Ta2Ni2GeSi (Pmc21)

The starting structure is a guess, made by putting other elements into another crystal's structure, and relaxing or resizing it with learned potentials.

Our DFT code relaxed the cell in r2SCAN, with our DFT code's soft PAW datasets, plane waves to 500 eV, Gaussian smearing of 0.1 eV. That geometry also served for the hybrid HSE06 (our DFT code). A copy was also relaxed with PBEsol (our DFT code).

Computing times, on virtual CPUs of a shared AMD EPYC server
Method | k-points | One run
r2SCAN (our DFT code) | 8×4×5 | 2.2 min on 1 CPU
r2SCAN (VASP) | 8×4×5 | not given
PBEsol (our DFT code) | 8×4×5 | 86 s on 1 CPU
r2SCAN (our DFT code, second run) | 8×4×5 | 1.8 min on 1 CPU
MS-B86bl (VASP) | 8×4×5 | not given
HSE06 (our DFT code) | 8×4×5 | 3.8 min on 6 CPUs
One run is the wall time to compute the 12-atom cell from scratch, at fixed geometry with those k-points, plus any analysis of its bands, orbitals and charges, which differs between methods.

The properties listed below are for a state with no moment on Ni. HSE06 tends to make a metal's bands too wide and its moments too large, so a GGA is often nearer to measurement. The density of states is a broadened average over interpolated bands, and can be 20% or more from the value at the Fermi level itself.

The crystal is orthorhombic (Pmc21). Its primitive cell in fractional coordinates:
a, b, c = 3.704, 7.086, 6.224 Å; α, β, γ = 90°, 90°, 90°
Si 0.5 0.1359 0.702
Si 0.5 0.8641 0.202
Ni 0 0.3141 0.6465
Ni 0 0.6859 0.1465
Ni 0.5 0.171 0.3293
Ni 0.5 0.829 0.8293
Ge 0 0.3655 0.2689
Ge 0 0.6345 0.7689
Ta 0 0.0719 0.9999
Ta 0 0.9281 0.4999
Ta 0.5 0.4241 0.9677
Ta 0.5 0.5759 0.4677

At 0 K, PBEsol finds no imaginary vibration at the zone centre.

Property | Method and value
Formation energy (eV/atom) | r2SCAN gives −0.581, PBEsol gives −0.628
Volume per atom (Å³) | r2SCAN gives 13.61, PBEsol gives 13.48
Bulk modulus (GPa) | PBEsol gives 229
Density of states within 0.4 eV of E_F (states/eV per atom) | r2SCAN gives 0.53, HSE06 gives 0.38, PBEsol gives 0.56
Shear modulus (GPa) | PBEsol gives 93
Debye temperature from elasticity (K) | PBEsol gives 392

It has no band gap in r2SCAN, and the states at the Fermi level are mainly Ta d and Ni d. It has none in HSE06 either. The machine-learned potential SevenNet-0 disagrees on the shear modulus, giving 46 GPa.